Relaxed point defects in CdSiSb2 (I-42d)

Each is one defect in a periodic cell, named by the atoms that it adds and removes. Nearby atoms may have rearranged, and its site needn't be the most stable one. Unless it was free, the lattice is the bulk crystal's, which may come from another functional.

One Sb vacancy (Cd12Sb23Si12, charge +3), relaxed in r2SCAN:
47
Lattice="-9.5225 3.1742 -6.0201 -3.1742 9.5225 6.0201 3.1742 9.5225 -6.0201" pbc="T T T"
Cd -6.294 9.422 -9.07
Cd -6.676 16.093 -8.748
Si -2.966 12.242 -8.647
Sb -8.105 7.806 -7.547
Sb -7.908 13.978 -7.516
Sb -4.823 11.125 -7.394
Si -6.151 6.772 -6.407
Cd -9.48 15.823 -6.058
Si -6.307 12.689 -5.95
Si 0.037 12.709 -5.95
Cd -3.143 15.854 -5.995
Si -6.341 19.004 -6.024
Cd -3.016 9.418 -5.926
Sb -4.971 7.902 -4.478
Sb -7.775 11.15 -4.49
Sb -1.361 11.126 -4.458
Sb -4.872 14.269 -4.504
Sb -7.717 17.394 -4.543
Sb 1.383 7.849 -4.429
Si -6.272 15.87 -3.05
Cd -3.16 6.258 -3.033
Si -0.025 9.471 -3.001
Si -6.37 9.554 -3.048
Cd -9.571 12.743 -3.045
Cd -3.15 12.692 -2.959
Sb -7.959 14.52 -1.599
Sb -1.584 1.845 -1.506
Sb -4.755 4.529 -1.47
Sb -7.881 8.1 -1.506
Sb -1.682 8.118 -1.543
Sb -11.055 10.956 -1.482
Sb -4.809 10.955 -1.514
Sb -1.53 14.454 -1.503
Sb -4.69 17.272 -1.539
Cd -0.304 18.828 -0.213
Cd -6.352 12.791 -0.069
Cd -0.042 6.503 0.012
Si -3.235 9.536 -0.035
Si -3.139 15.838 -0.031
Sb -1.772 11.097 1.43
Sb -8.151 11.187 1.425
Sb -1.779 4.881 1.484
Sb -4.613 7.974 1.508
Sb -4.582 14.278 1.452
Si -3.181 12.663 2.902
Si -3.187 6.422 3.031
Cd -6.349 9.616 2.983

One Sb vacancy (Cd12Sb23Si12, charge -3), relaxed in r2SCAN:
47
Lattice="-9.5225 3.1742 -6.0201 -3.1742 9.5225 6.0201 3.1742 9.5225 -6.0201" pbc="T T T"
Cd -6.446 9.706 -9.297
Cd -6.482 15.655 -9.195
Si -3.274 12.623 -9.131
Sb -7.944 7.859 -7.755
Sb -4.793 11.182 -7.55
Sb -8.05 14.019 -7.5
Si -6.506 6.326 -6.224
Si -6.409 12.609 -6.07
Cd -3.183 9.429 -6.039
Si 0.012 12.607 -6.026
Sb 1.443 8.19 -4.852
Sb -5.043 7.845 -4.627
Sb -4.951 14.244 -4.636
Cd -7.706 4.893 -4.491
Sb -7.835 11.074 -4.495
Sb -1.468 11.071 -4.502
Sb -7.746 17.455 -4.544
Cd -3.279 6.29 -3.067
Si -6.398 9.424 -3.08
Si -0.05 9.422 -3.075
Si -6.335 15.817 -3.104
Cd -3.26 12.671 -3.027
Cd -9.668 12.601 -2.9
Sb -4.769 4.407 -1.58
Sb -8.02 7.974 -1.644
Sb -7.978 14.491 -1.6
Sb -4.729 17.224 -1.568
Sb -1.658 8.035 -1.537
Sb -4.85 10.871 -1.516
Sb -1.616 14.43 -1.54
Sb -1.326 1.652 -1.193
Sb -11.269 10.96 -1.236
Cd -6.297 6.299 -0.133
Si -9.481 9.466 -0.059
Cd -0.021 6.254 -0.029
Si -3.222 9.486 -0.027
Cd -6.475 12.687 -0.013
Cd -0.046 12.674 0.044
Si -3.156 15.862 -0.008
Sb -1.842 4.747 1.535
Sb -4.641 7.923 1.509
Sb -1.846 11.084 1.528
Sb -4.625 14.258 1.453
Sb -8.103 11.005 1.551
Si -3.173 6.386 3.043
Si -3.291 12.673 3.026
Cd -6.206 9.625 3.17

One Sb vacancy (Cd12Sb23Si12, charge -1), relaxed in r2SCAN:
47
Lattice="-9.5225 3.1742 -6.0201 -3.1742 9.5225 6.0201 3.1742 9.5225 -6.0201" pbc="T T T"
Cd -6.273 9.6 -8.985
Cd -6.562 16.031 -8.832
Sb -7.839 7.767 -7.568
Sb -4.636 11.26 -7.464
Sb -7.904 14.01 -7.489
Cd -9.452 9.515 -6.119
Si -6.283 12.608 -6.01
Si -0.042 12.69 -6.033
Cd -9.465 15.858 -5.98
Si -6.703 6.049 -5.928
Cd -3.218 9.368 -5.944
Sb -5.122 7.781 -4.607
Sb 1.428 7.94 -4.503
Sb -7.763 11.097 -4.499
Sb -1.428 11.071 -4.523
Sb -4.924 14.288 -4.538
Sb -7.716 17.476 -4.49
Si -6.666 3.375 -3.163
Cd -3.255 6.374 -3.061
Si -6.32 9.481 -3.065
Si -0.012 9.511 -3.025
Cd -3.173 12.704 -3.016
Cd -9.421 12.788 -2.995
Si -6.336 15.851 -2.998
Sb -4.774 4.465 -1.644
Sb -1.531 1.852 -1.498
Sb -7.845 8.087 -1.48
Sb -1.612 8.096 -1.536
Sb -10.981 10.948 -1.488
Sb -4.778 10.927 -1.503
Sb -1.521 14.451 -1.516
Sb -4.707 17.281 -1.515
Sb -7.96 14.551 -1.414
Cd -6.208 6.242 -0.035
Si -9.439 9.517 0.04
Si -3.163 9.54 -0.018
Cd -6.418 12.674 0.007
Si -3.13 15.858 -0.027
Sb -1.776 4.808 1.43
Sb -4.571 7.96 1.515
Sb -1.767 11.125 1.526
Sb -4.596 14.309 1.463
Sb -8.203 11.203 1.613
Si -3.126 6.399 3.025
Cd -6.332 9.595 3.012
Si -3.142 12.798 2.98
Cd -3.222 9.478 5.905

One Sb vacancy (Cd12Sb23Si12, charge +2, atomic moments summing to 0.4 μB), relaxed in r2SCAN:
47
Lattice="-9.5225 3.1742 -6.0201 -3.1742 9.5225 6.0201 3.1742 9.5225 -6.0201" pbc="T T T"
Cd -6.288 9.485 -9.094
Cd -6.657 16.099 -8.78
Si -3.01 12.354 -8.735
Sb -7.94 7.785 -7.59
Sb -7.923 14.011 -7.519
Sb -4.811 11.181 -7.428
Si -6.437 6.353 -6.084
Si -6.328 12.691 -5.957
Si 0.029 12.711 -5.97
Cd -9.506 15.827 -6.025
Cd -3.139 15.828 -5.997
Si -6.319 19.003 -6.025
Cd -3.062 9.428 -5.949
Sb -5.025 7.896 -4.572
Sb 1.377 7.889 -4.452
Sb -7.788 11.125 -4.508
Sb -1.393 11.138 -4.487
Sb -4.919 14.29 -4.489
Sb -7.723 17.414 -4.54
Cd -3.2 6.375 -3.079
Si -6.344 9.541 -3.067
Si -0.035 9.498 -3.013
Cd -3.163 12.717 -2.977
Cd -9.509 12.769 -3.034
Si -6.333 15.873 -3.002
Sb -1.573 1.855 -1.509
Sb -4.73 4.557 -1.509
Sb -7.862 8.095 -1.516
Sb -1.636 8.107 -1.526
Sb -4.772 10.933 -1.524
Sb -11.028 10.961 -1.495
Sb -7.962 14.5 -1.501
Sb -1.535 14.463 -1.499
Sb -4.703 17.279 -1.536
Cd -0.264 18.848 -0.219
Cd 0.043 6.396 -0.079
Cd -6.318 12.752 -0.068
Si -3.198 9.534 -0.025
Si -3.152 15.847 -0.021
Sb -8.119 11.165 1.446
Sb -1.774 4.885 1.453
Sb -4.598 7.964 1.501
Sb -1.789 11.111 1.486
Sb -4.596 14.301 1.479
Si -3.17 6.418 3.031
Cd -6.32 9.595 3
Si -3.166 12.729 2.954

One Sb vacancy (Cd12Sb23Si12, charge -2, atomic moments summing to 0.4 μB), relaxed in r2SCAN:
47
Lattice="-9.5225 3.1742 -6.0201 -3.1742 9.5225 6.0201 3.1742 9.5225 -6.0201" pbc="T T T"
Cd -6.453 9.718 -9.327
Cd -6.477 15.723 -9.127
Si -3.313 12.583 -9.045
Sb -7.96 7.878 -7.781
Sb -4.823 11.135 -7.504
Sb -8.019 13.995 -7.535
Si -6.514 6.392 -6.23
Cd -3.152 9.415 -6.02
Si -6.414 12.601 -6.042
Si 0.01 12.59 -6.042
Sb 1.442 8.195 -4.878
Sb -5.033 7.856 -4.614
Sb -4.976 14.243 -4.602
Sb -7.763 17.45 -4.55
Cd -7.618 4.855 -4.512
Sb -7.854 11.076 -4.482
Sb -1.466 11.08 -4.498
Cd -3.27 6.28 -3.073
Si -6.388 9.447 -3.08
Si -0.052 9.413 -3.099
Si -6.369 15.826 -3.083
Cd -3.264 12.669 -3.019
Cd -9.692 12.598 -2.9
Sb -4.776 4.408 -1.574
Sb -7.965 7.988 -1.612
Sb -1.666 8.049 -1.552
Sb -1.609 14.42 -1.552
Sb -8.013 14.484 -1.584
Sb -4.732 17.221 -1.575
Sb -4.856 10.884 -1.501
Sb -1.324 1.65 -1.215
Sb -11.284 10.955 -1.238
Cd -6.298 6.272 -0.086
Cd -0.015 6.288 -0.061
Si -9.509 9.461 -0.067
Si -3.223 9.488 -0.028
Cd -6.477 12.702 -0.007
Cd -0.031 12.664 0.013
Si -3.15 15.859 -0.024
Sb -4.617 14.261 1.442
Sb -1.82 4.744 1.474
Sb -4.623 7.908 1.512
Sb -8.129 11.027 1.55
Sb -1.83 11.082 1.511
Si -3.154 6.368 3.044
Si -3.286 12.67 3.006
Cd -6.207 9.614 3.157

One Cd vacancy (Cd11Sb24Si12, charge -2), relaxed in r2SCAN:
47
Lattice="-9.5225 3.1742 -6.0201 -3.1742 9.5225 6.0201 3.1742 9.5225 -6.0201" pbc="T T T"
Cd -6.442 9.665 -9.204
Sb -7.912 7.809 -7.608
Sb -4.785 11.29 -7.567
Sb -7.933 14.105 -7.572
Cd -3.171 9.522 -6.055
Si -6.41 6.347 -6.048
Cd -9.515 9.494 -6.004
Si -6.392 12.679 -6.042
Cd -9.505 15.862 -6.018
Sb -7.853 4.533 -4.82
Sb 1.497 8.173 -4.791
Sb -4.965 7.931 -4.544
Sb -7.806 11.13 -4.455
Sb -1.428 11.12 -4.512
Sb -4.967 14.283 -4.543
Sb -7.747 17.478 -4.507
Cd -9.426 6.211 -3.191
Si -6.382 3.209 -3.086
Si 0.012 9.484 -3.079
Cd -3.185 6.356 -3.016
Si -6.358 9.508 -3.024
Cd -3.205 12.704 -3.009
Si -6.353 15.866 -3.02
Cd -9.671 12.617 -2.85
Sb -7.959 8.065 -1.563
Sb -4.768 4.563 -1.52
Sb -1.576 8.114 -1.507
Sb -4.781 10.919 -1.477
Sb -7.964 14.473 -1.51
Sb -1.589 14.456 -1.515
Sb -4.723 17.256 -1.511
Sb -1.351 1.693 -1.226
Sb -11.304 11.006 -1.203
Si -3.159 3.143 -0.04
Cd -6.321 6.37 0.003
Si -9.51 9.529 -0.022
Si -3.17 9.513 0.011
Cd -6.385 12.709 0.043
Si -3.126 15.891 0.024
Sb -1.78 4.737 1.521
Sb -1.768 11.113 1.533
Sb -4.563 14.292 1.513
Sb -4.564 7.933 1.562
Sb -8.076 11.057 1.585
Si -3.218 12.68 3.046
Si -3.109 6.362 3.066
Cd -6.193 9.613 3.182

One Si vacancy (Cd12Sb24Si11, charge -4), relaxed in r2SCAN:
47
Lattice="-9.5225 3.1742 -6.0201 -3.1742 9.5225 6.0201 3.1742 9.5225 -6.0201" pbc="T T T"
Cd -6.311 12.667 -11.933
Si -3.118 12.57 -9.034
Cd -6.2 9.683 -8.838
Cd -6.518 15.714 -8.804
Sb -7.931 7.786 -7.492
Sb -4.85 11.646 -7.375
Sb -7.892 13.832 -7.249
Cd -3.365 9.629 -6.183
Cd -9.44 15.876 -6.163
Si -6.373 6.298 -6.022
Si -0.014 12.694 -6.023
Si -6.322 19.002 -6.02
Cd -9.455 9.607 -5.832
Cd -3.253 15.701 -5.811
Sb -7.453 11.197 -4.717
Sb -5.318 14.151 -4.738
Sb -1.499 11.114 -4.58
Sb -4.973 7.923 -4.53
Sb -7.792 17.509 -4.459
Sb -7.721 4.749 -4.404
Sb 1.365 7.975 -4.388
Cd -9.384 12.553 -3.212
Cd -3.314 12.882 -3.244
Si -6.489 9.471 -3.06
Si -6.277 15.877 -3.071
Cd -3.179 6.371 -3.011
Si -0.036 9.683 -2.957
Cd -3.157 19.028 -2.999
Sb -4.74 10.875 -1.653
Sb -7.951 14.48 -1.59
Sb -1.548 1.758 -1.475
Sb -4.758 4.579 -1.514
Sb -1.566 8.112 -1.501
Sb -11.052 10.947 -1.506
Sb -1.649 14.486 -1.533
Sb -7.925 7.994 -1.438
Sb -4.803 17.325 -1.448
Cd -6.278 12.705 -0.157
Si -3.189 9.531 -0.049
Si -3.171 15.936 0.027
Sb -8.013 11.106 1.413
Sb -4.565 7.906 1.49
Sb -1.735 11.111 1.465
Sb -4.57 14.272 1.494
Sb -1.745 4.72 1.551
Si -3.156 6.344 3.023
Si -3.131 12.683 3.001

One Si vacancy (Cd12Sb24Si11, charge -3, atomic moments summing to 0.5 μB), loosely relaxed in r2SCAN:
47
Lattice="-9.5225 3.1742 -6.0201 -3.1742 9.5225 6.0201 3.1742 9.5225 -6.0201" pbc="T T T"
Cd -6.307 12.676 -11.962
Si -3.166 12.597 -9.03
Cd -6.256 9.633 -8.886
Cd -6.483 15.756 -8.843
Sb -7.946 7.785 -7.486
Sb -4.943 11.609 -7.405
Sb -7.793 13.824 -7.288
Cd -3.352 9.63 -6.115
Cd -9.435 15.854 -6.093
Si -6.364 6.308 -6.033
Si -6.321 19.011 -6.02
Cd -9.457 9.607 -5.824
Cd -3.248 15.697 -5.811
Sb -7.446 11.21 -4.735
Sb -5.32 14.18 -4.707
Sb -1.47 11.136 -4.555
Sb -4.982 7.934 -4.523
Sb -7.771 17.499 -4.465
Sb -7.739 4.771 -4.432
Sb 1.38 7.957 -4.436
Cd -9.38 12.539 -3.204
Cd -3.318 12.882 -3.222
Si -6.486 9.487 -3.052
Cd -3.176 6.367 -3.011
Si 0.002 9.63 -2.962
Si -6.283 15.889 -3.039
Si 0.01 15.87 -2.989
Sb -4.742 10.88 -1.644
Sb -7.952 14.472 -1.587
Sb -1.544 1.76 -1.493
Sb -4.77 4.58 -1.516
Sb -1.561 8.107 -1.5
Sb -11.052 10.943 -1.506
Sb -1.634 14.462 -1.525
Sb -4.788 17.347 -1.455
Sb -7.914 8.008 -1.431
Cd -6.294 12.698 -0.143
Si -3.176 3.176 -0.012
Si -3.188 9.524 -0.048
Si -3.18 15.917 0.019
Sb -8.042 11.118 1.435
Sb -1.755 4.736 1.548
Sb -4.571 7.905 1.486
Sb -1.737 11.085 1.478
Sb -4.581 14.267 1.491
Cd -6.326 9.523 3.003
Si -3.129 12.69 2.993

One interstitial Sb atom (Cd12Sb25Si12, charge +1), loosely relaxed in r2SCAN:
49
Lattice="-9.5225 3.1742 -6.0201 -3.1742 9.5225 6.0201 3.1742 9.5225 -6.0201" pbc="T T T"
Cd -5.408 9.749 -9.118
Sb -7.953 14.166 -7.481
Sb -4.495 11.509 -7.365
Sb -8.474 7.542 -7.198
Si -6.403 6.346 -6.101
Cd -3.075 9.459 -6.033
Si -0.011 12.612 -6.017
Si -6.358 12.738 -6.047
Cd -9.445 22.042 -5.922
Sb -7.468 17.39 -4.779
Sb -4.921 7.913 -4.642
Sb -7.734 4.74 -4.527
Sb 1.186 7.937 -4.494
Sb -7.71 11.127 -4.54
Sb -1.441 11.098 -4.462
Sb -4.877 14.231 -4.543
Si -6.22 3.245 -3.063
Si -6.26 9.513 -3.132
Cd -9.584 12.651 -3.07
Si -6.328 15.799 -3.134
Cd -3.276 18.974 -3.132
Cd -9.513 6.339 -3.036
Cd -3.175 6.402 -3.048
Cd -3.171 12.688 -2.96
Si -0.056 15.835 -3.022
Si -0.052 9.582 -2.91
Sb -7.798 8.085 -1.659
Sb -8.034 14.506 -1.66
Sb -4.841 17.239 -1.644
Sb -4.642 4.593 -1.517
Sb -1.688 8.182 -1.496
Sb -11.083 10.848 -1.542
Sb -4.82 10.958 -1.518
Sb -1.652 14.502 -1.477
Sb -1.743 1.448 -1.384
Si -9.311 9.526 -0.197
Cd -6.43 12.796 -0.131
Si -3.373 15.859 -0.058
Cd -6.316 6.313 -0.049
Si -3.267 9.563 -0.004
Cd -0.076 12.752 0.071
Cd -0.197 6.559 0.179
Sb -8.062 11.152 1.41
Sb -1.822 4.716 1.532
Sb -4.602 7.911 1.485
Sb -1.859 11.099 1.539
Sb -4.694 14.222 1.523
Sb -1.373 14.808 2.338
Si -3.475 12.459 3.088

One interstitial Sb atom (Cd12Sb25Si12, charge -1), loosely relaxed in r2SCAN:
49
Lattice="-9.5225 3.1742 -6.0201 -3.1742 9.5225 6.0201 3.1742 9.5225 -6.0201" pbc="T T T"
Cd -6.221 10.549 -9.751
Sb -4.652 11.264 -7.592
Sb -7.871 14.008 -7.613
Sb -8.646 7.309 -7.039
Cd -2.946 9.397 -6.274
Cd -9.271 15.889 -6.174
Si -6.26 12.679 -6.099
Si -6.449 6.279 -6.019
Si -0.005 12.608 -5.977
Cd -3.111 15.836 -5.97
Cd -9.35 22.11 -5.933
Sb 0.778 8.205 -5.113
Sb -7.606 17.724 -4.776
Sb -4.937 7.984 -4.742
Sb -7.716 11.161 -4.575
Sb -1.572 11.175 -4.47
Sb -5.036 14.375 -4.527
Sb -7.711 4.732 -4.388
Si -6.288 9.515 -3.158
Cd -9.62 12.818 -3.248
Sb -10.193 17.462 -3.175
Cd -3.273 6.4 -3.109
Si -6.437 16.073 -3.118
Si -6.227 3.169 -2.993
Cd -9.535 6.415 -3.007
Si -0.106 9.542 -3.041
Cd -3.3 12.819 -2.951
Si -0.079 15.864 -2.918
Cd -3.568 18.851 -2.923
Sb -8.071 14.575 -1.702
Sb -7.784 8.105 -1.602
Sb -1.716 8.145 -1.557
Sb -11.007 10.962 -1.635
Sb -4.672 4.57 -1.48
Sb -4.823 10.921 -1.528
Sb -1.795 1.384 -1.396
Sb -1.574 14.397 -1.379
Sb -4.685 16.838 -1.402
Si -9.266 9.664 -0.219
Cd -6.379 12.886 -0.203
Si -3.288 9.495 0.009
Cd -0.145 6.559 0.083
Si -2.334 15.145 1.048
Sb -1.88 11.229 1.334
Sb -7.968 11.219 1.423
Sb -1.843 4.792 1.55
Sb -4.661 7.966 1.626
Sb -4.648 14.179 1.626
Si -3.511 12.358 3.074

One interstitial Sb atom (Cd12Sb25Si12, charge -3), loosely relaxed in r2SCAN:
49
Lattice="-9.5225 3.1742 -6.0201 -3.1742 9.5225 6.0201 3.1742 9.5225 -6.0201" pbc="T T T"
Cd -6.422 12.415 -11.781
Sb -7.619 11.559 -9.18
Cd -6.428 15.773 -8.988
Sb -4.806 11.279 -7.728
Sb -7.839 7.669 -7.583
Sb -8.229 14.305 -7.373
Cd -3.302 9.405 -6.36
Si -6.389 12.797 -6.196
Si -6.314 6.287 -6.012
Cd -3.164 15.88 -5.884
Si -0.485 7.11 -4.898
Sb -1.475 10.97 -4.848
Sb -7.467 17.161 -4.809
Sb -7.679 11.133 -4.618
Sb -7.725 4.689 -4.508
Sb -4.867 7.908 -4.549
Sb -4.868 14.129 -4.507
Cd -3.099 12.411 -3.22
Cd -9.184 18.551 -3.201
Si -6.266 3.099 -3.073
Si -6.306 9.504 -3.094
Cd -9.452 12.71 -3.122
Si -6.175 15.772 -3.051
Si -0.223 9.706 -3.013
Cd -3.298 6.269 -2.864
Cd -3.207 18.873 -2.831
Sb -1.771 14.607 -2.071
Sb -7.844 8.046 -1.582
Sb -10.982 10.927 -1.573
Sb -7.89 14.454 -1.558
Sb -1.723 8.201 -1.537
Sb -4.771 10.945 -1.526
Sb -1.543 1.591 -1.366
Sb -4.839 4.504 -1.406
Sb -4.715 17.052 -1.342
Cd 0.154 6.494 -0.298
Cd -0.473 13.028 -0.158
Si -9.367 9.516 -0.098
Si -3.123 3.14 -0.035
Si -3.25 9.54 0.025
Cd -6.298 12.761 0.012
Sb -1.254 16.087 0.408
Sb -1.526 4.753 1.263
Sb -7.968 11.04 1.509
Sb -1.798 11.15 1.489
Sb -4.496 7.917 1.589
Sb -4.641 14.241 1.72
Si -2.943 6.228 2.83
Si -3.225 12.587 3.106

One interstitial Sb atom (Cd12Sb25Si12, charge +2, atomic moments summing to 0.5 μB), relaxed in r2SCAN:
49
Lattice="-9.5225 3.1742 -6.0201 -3.1742 9.5225 6.0201 3.1742 9.5225 -6.0201" pbc="T T T"
Cd -5.452 9.898 -9.261
Sb -7.91 14.124 -7.547
Sb -4.531 11.506 -7.353
Sb -8.332 7.599 -7.284
Si -6.367 6.349 -6.07
Cd -3.111 9.48 -5.969
Si -0.016 12.634 -6.004
Si -6.374 12.742 -6.014
Cd -9.416 22.118 -5.965
Sb -7.578 17.305 -4.76
Sb -4.946 7.932 -4.576
Sb 1.236 7.955 -4.554
Sb -7.737 4.772 -4.51
Sb -7.734 11.119 -4.532
Sb -1.421 11.1 -4.452
Sb -4.91 14.279 -4.535
Si -6.312 9.526 -3.077
Si -6.35 15.806 -3.057
Cd -3.26 18.989 -3.094
Si -6.241 3.263 -3.038
Cd -9.504 6.382 -3.039
Cd -3.174 6.401 -3.045
Cd -9.542 12.651 -3.033
Cd -3.199 12.694 -2.987
Si -0.038 15.844 -3.043
Si -0.043 9.545 -2.928
Sb -7.847 8.094 -1.585
Sb -8.001 14.471 -1.58
Sb -4.853 17.272 -1.588
Sb -4.648 4.602 -1.511
Sb -1.677 8.164 -1.496
Sb -11.097 10.864 -1.542
Sb -4.809 10.956 -1.515
Sb -1.626 14.48 -1.511
Sb -1.729 1.514 -1.389
Si -9.406 9.523 -0.129
Cd -0.111 12.588 -0.051
Cd -6.417 12.726 -0.067
Si -3.334 15.849 -0.083
Cd -6.315 6.316 -0.046
Si -3.269 9.54 -0.007
Cd -0.162 6.522 0.13
Sb -1.803 4.729 1.514
Sb -4.618 7.911 1.494
Sb -8.115 11.129 1.466
Sb -4.667 14.237 1.53
Sb -1.854 11.052 1.557
Sb -1.352 14.691 2.104
Si -3.414 12.485 3.088

One interstitial Sb atom (Cd12Sb25Si12, charge -2, atomic moments summing to 0.4 μB), relaxed in r2SCAN:
49
Lattice="-9.5225 3.1742 -6.0201 -3.1742 9.5225 6.0201 3.1742 9.5225 -6.0201" pbc="T T T"
Cd -6.658 9.534 -9.26
Cd -6.4 15.658 -8.837
Sb -4.874 11.299 -7.789
Sb -7.872 7.713 -7.551
Sb -8.011 14.009 -7.21
Cd -3.421 9.492 -6.394
Cd -9.388 9.554 -6.082
Si -6.271 6.345 -6.014
Si 0.06 12.577 -6.033
Si -6.163 12.73 -6.016
Cd -9.385 16.14 -5.977
Cd -3.112 15.891 -5.888
Si -0.645 6.939 -5.264
Sb -1.622 10.974 -4.841
Sb -7.669 4.744 -4.514
Sb -4.837 7.927 -4.515
Sb -7.615 11.122 -4.548
Sb -4.793 14.21 -4.408
Sb -7.59 17.562 -4.381
Si -0.705 8.833 -3.799
Sb 1.767 9.082 -3.462
Cd -9.473 12.748 -3.183
Si -6.267 3.086 -3.087
Cd -3.107 12.441 -3.051
Si -6.317 9.455 -3.035
Si -6.307 15.76 -3.031
Cd -3.1 18.874 -2.946
Cd -3.392 6.289 -2.7
Sb -1.412 14.315 -1.82
Sb -10.89 10.878 -1.614
Sb -1.534 1.66 -1.506
Sb -7.856 8 -1.52
Sb -1.634 8.07 -1.486
Sb -4.764 10.869 -1.473
Sb -7.929 14.412 -1.518
Sb -4.838 17.217 -1.491
Sb -4.863 4.42 -1.346
Si -9.365 9.485 -0.044
Si -3.154 9.508 0.011
Cd -12.596 12.604 -0.024
Cd -6.287 12.73 -0.002
Sb -1.352 16.356 0.189
Sb -1.519 4.599 1.395
Sb -1.742 11.226 1.401
Sb -7.951 11.039 1.501
Sb -4.404 7.853 1.576
Sb -4.774 14.278 1.768
Si -2.893 6.172 2.877
Si -3.176 12.669 3.03

One interstitial Cd atom (Cd13Sb24Si12, charge +2), loosely relaxed in r2SCAN:
49
Lattice="-9.5225 3.1742 -6.0201 -3.1742 9.5225 6.0201 3.1742 9.5225 -6.0201" pbc="T T T"
Cd -6.19 9.656 -8.953
Sb -7.876 14.058 -7.613
Sb -7.966 7.75 -7.484
Sb -4.703 11.372 -7.444
Cd -9.441 15.712 -6.111
Si -6.329 6.342 -6.027
Cd -3.194 9.524 -5.962
Si -6.363 12.72 -5.991
Si -0.029 12.696 -5.997
Sb 1.381 7.939 -4.589
Sb -7.742 17.448 -4.555
Sb -7.753 4.785 -4.504
Sb -4.948 7.929 -4.503
Sb -7.741 11.099 -4.511
Sb -1.403 11.093 -4.494
Sb -4.934 14.299 -4.51
Si -6.337 3.204 -3.026
Cd -9.492 6.407 -3.023
Cd -3.203 6.36 -2.981
Si -6.351 9.511 -3.013
Si -0.02 9.486 -3.02
Cd -3.222 12.634 -3.027
Cd -9.467 12.689 -3
Si -6.375 15.853 -3.033
Sb -1.651 14.495 -1.564
Sb -4.849 17.352 -1.575
Sb -4.759 4.583 -1.483
Sb -7.922 8.118 -1.487
Sb -1.602 8.11 -1.504
Sb -11.094 10.937 -1.523
Sb -4.786 10.92 -1.491
Sb -7.926 14.462 -1.494
Sb -1.648 1.714 -1.429
Si -3.284 15.936 -0.103
Cd -6.339 6.356 0.01
Cd -0.032 6.4 0.036
Si -9.517 9.541 -0.035
Si -3.196 9.512 -0.026
Cd -12.623 12.7 0.001
Cd -6.372 12.664 0.001
Sb -1.768 4.754 1.505
Sb -4.574 7.933 1.513
Sb -8.141 11.106 1.518
Sb -4.63 14.287 1.5
Cd -1.467 14.285 1.502
Sb -1.807 11.066 1.563
Si -3.148 6.36 2.987
Cd -6.338 9.537 2.974
Si -3.258 12.639 3.073

One interstitial Si atom (Cd12Sb24Si13, charge +4), loosely relaxed in r2SCAN:
49
Lattice="-9.5225 3.1742 -6.0201 -3.1742 9.5225 6.0201 3.1742 9.5225 -6.0201" pbc="T T T"
Cd -6.323 12.645 -11.955
Cd -6.339 9.464 -9.056
Cd -6.398 15.928 -9.008
Sb -4.798 11.302 -7.615
Sb -8.03 7.837 -7.537
Sb -7.919 14.063 -7.543
Si -6.539 6.378 -6.055
Cd -3.128 9.737 -6.075
Si -6.322 12.682 -6.057
Si -6.368 19.004 -6.055
Cd -9.461 15.812 -6.046
Cd -9.559 9.575 -5.943
Si -3.167 6.385 -5.751
Sb -5.043 8.05 -4.7
Sb -4.877 14.259 -4.61
Sb -7.819 4.794 -4.473
Sb 1.415 7.908 -4.47
Sb -7.656 11.081 -4.51
Sb -1.365 11.145 -4.498
Sb -7.763 17.43 -4.541
Si -6.305 15.832 -3.159
Cd -9.557 12.557 -3.072
Si -6.384 3.226 -3.038
Cd -3.165 6.365 -2.975
Si -0.002 9.509 -3.03
Cd -3.148 12.738 -3.047
Si -6.331 9.586 -2.887
Sb -4.749 4.575 -1.54
Sb -7.917 8.101 -1.495
Sb -1.601 8.141 -1.503
Sb -11.122 10.925 -1.467
Sb -4.651 10.946 -1.499
Sb -1.497 14.401 -1.53
Sb -4.732 17.148 -1.459
Sb -1.58 1.74 -1.384
Sb -7.895 14.579 -1.437
Si -3.161 3.219 -0.001
Cd -6.288 6.378 -0.027
Cd -6.425 12.439 0.01
Si -3.017 15.8 -0.015
Si -3.183 9.517 0.079
Sb -4.524 14.14 1.347
Sb -1.79 4.804 1.528
Sb -1.749 11.159 1.534
Sb -4.624 7.929 1.562
Sb -8.239 11.059 1.555
Si -3.174 6.372 3.021
Cd -6.297 9.687 2.973
Si -3.187 12.612 3.124

One interstitial Si atom (Cd12Sb24Si13, charge +3, atomic moments summing to 0.5 μB), relaxed in r2SCAN:
49
Lattice="-9.5225 3.1742 -6.0201 -3.1742 9.5225 6.0201 3.1742 9.5225 -6.0201" pbc="T T T"
Cd -6.323 12.655 -11.956
Cd -6.34 9.467 -9.045
Cd -6.395 15.917 -9.003
Sb -4.779 11.275 -7.584
Sb -8 7.8 -7.525
Sb -7.922 14.066 -7.536
Cd -3.109 9.661 -6.07
Si -6.323 12.676 -6.056
Si -6.494 6.359 -6.027
Cd -9.547 9.552 -5.969
Cd -9.474 15.831 -6.049
Si -6.362 19.026 -6.045
Si -3.172 6.381 -5.814
Sb -5.018 8.011 -4.619
Sb -4.878 14.254 -4.603
Sb -7.807 4.782 -4.458
Sb 1.416 7.909 -4.473
Sb -7.694 11.095 -4.521
Sb -1.374 11.13 -4.492
Sb -7.759 17.439 -4.544
Si -6.304 15.835 -3.154
Cd -9.562 12.593 -3.067
Si -6.374 3.203 -3.019
Si 0.001 9.506 -3.021
Cd -3.151 12.725 -3.033
Cd -3.177 6.364 -2.947
Si -6.359 9.595 -2.916
Sb -4.756 4.57 -1.511
Sb -7.926 8.111 -1.495
Sb -1.6 8.138 -1.492
Sb -11.121 10.932 -1.472
Sb -4.695 10.956 -1.496
Sb -1.52 14.421 -1.522
Sb -7.947 14.538 -1.521
Sb -4.695 17.192 -1.532
Sb -1.577 1.742 -1.4
Si -3.164 3.203 0.01
Cd -6.302 6.382 -0.024
Si -3.183 9.526 0.049
Cd -6.428 12.542 -0.005
Si -3.055 15.817 -0.006
Sb -4.544 14.196 1.432
Sb -1.782 4.793 1.527
Sb -4.601 7.931 1.538
Sb -8.2 11.083 1.542
Sb -1.75 11.149 1.516
Si -3.17 6.369 3.018
Cd -6.285 9.661 2.961
Si -3.172 12.609 3.101
